Relaxed crystal structures

GeIBr2 (C2/m), relaxed in rev-vdW-DF2:
{"group": "C2/m", "cell": {"a": 6.994, "b": 11.662, "c": 7.911, "beta": 109.76}, "sites": [["Ge", "4i", 0.0505, 0, 0.1655], ["I", "4i", 0.2617, 0, 0.7428], ["Br", "8j", 0.2473, 0.1632, 0.2693]]}

CsGeBr3 (R3m), relaxed in rev-vdW-DF2:
{"group": "R3m", "cell": {"a": 7.843, "c": 9.819}, "sites": [["Cs", "3a", 0, 0, 0], ["Ge", "3a", 0, 0, 0.4788], ["Br", "9b", 0.1633, -0.1633, 0.3403]]}

RbGeBr3 (Pm-3m), relaxed in rev-vdW-DF2:
{"group": "Pm-3m", "cell": {"a": 5.493}, "sites": [["Rb", "1a", 0, 0, 0], ["Ge", "1b", 0.5, 0.5, 0.5], ["Br", "3c", 0, 0.5, 0.5]]}

Rb2GeBr6 (Fm-3m), relaxed in rev-vdW-DF2:
{"group": "Fm-3m", "cell": {"a": 10.431}, "sites": [["Rb", "8c", 0.25, 0.25, 0.25], ["Ge", "4a", 0, 0, 0], ["Br", "24e", 0.2412, 0, 0]]}

Tl2GeBr6 (Fm-3m), relaxed in rev-vdW-DF2:
{"group": "Fm-3m", "cell": {"a": 10.238}, "sites": [["Tl", "8c", 0.25, 0.25, 0.25], ["Ge", "4a", 0, 0, 0], ["Br", "24e", 0.2453, 0, 0]]}

BaGeBr6 (R-3), relaxed in rev-vdW-DF2:
{"group": "R-3", "cell": {"a": 9.818, "c": 8.498}, "sites": [["Ba", "3a", 0, 0, 0], ["Ge", "3b", 0, 0, 0.5], ["Br", "18f", 0.4378, 0.1647, 0.0112]]}

K2GeBr6 (Fm-3m), relaxed in rev-vdW-DF2:
{"group": "Fm-3m", "cell": {"a": 10.312}, "sites": [["K", "8c", 0.25, 0.25, 0.25], ["Ge", "4a", 0, 0, 0], ["Br", "24e", 0.2431, 0, 0]]}

Tl2GeBr4Cl2 (Imm2), relaxed in rev-vdW-DF2:
{"group": "Imm2", "cell": {"a": 10.205, "b": 7.124, "c": 7.078}, "sites": [["Tl", "4c", 0.2498, 0, 0.5], ["Ge", "2a", 0, 0, -0.0055], ["Br", "4c", 0.2459, 0, -0.0018], ["Br", "4d", 0, 0.2477, 0.2468], ["Cl", "4d", 0, 0.2323, 0.7632]]}

Tl2GeBr6 (P-3m1), relaxed in rev-vdW-DF2:
{"group": "P-3m1", "cell": {"a": 7.199, "c": 6.171}, "sites": [["Tl", "2d", "1/3", "2/3", 0.8049], ["Ge", "1a", 0, 0, 0], ["Br", "6i", 0.1656, -0.1656, 0.2329]]}

K2GeBr6 (P-3m1), relaxed in rev-vdW-DF2:
{"group": "P-3m1", "cell": {"a": 7.219, "c": 6.259}, "sites": [["K", "2d", "1/3", "2/3", 0.7904], ["Ge", "1a", 0, 0, 0], ["Br", "6i", 0.1652, -0.1652, 0.2289]]}

PbGeBr6 (R-3), relaxed in rev-vdW-DF2:
{"group": "R-3", "cell": {"a": 10.883, "c": 7.498}, "sites": [["Pb", "3a", 0, 0, 0], ["Ge", "3b", 0, 0, 0.5], ["Br", "18f", 0.4629, 0.1639, 0.0294]]}

PtGeBr6 (R-3), relaxed in rev-vdW-DF2:
{"group": "R-3", "cell": {"a": 11.08, "c": 6.888}, "sites": [["Pt", "3a", 0, 0, 0], ["Ge", "3b", 0, 0, 0.5], ["Br", "18f", 0.0317, 0.1968, 0.2133]]}

PtGeBr6 (R-3), relaxed in r2SCAN+rVV10:
{"group": "R-3", "cell": {"a": 11.114, "c": 6.833}, "sites": [["Pt", "3a", 0, 0, 0], ["Ge", "3b", 0, 0, 0.5], ["Br", "18f", 0.0271, 0.1933, 0.2133]]}

Tl2GeBr4Cl2 (Imm2), relaxed in r2SCAN+rVV10:
{"group": "Imm2", "cell": {"a": 10.15, "b": 7.083, "c": 7.035}, "sites": [["Tl", "4c", 0.2497, 0, 0.5], ["Ge", "2a", 0, 0, -0.006], ["Br", "4c", 0.2449, 0, -0.0024], ["Br", "4d", 0, 0.2464, 0.2448], ["Cl", "4d", 0, 0.2313, 0.7634]]}
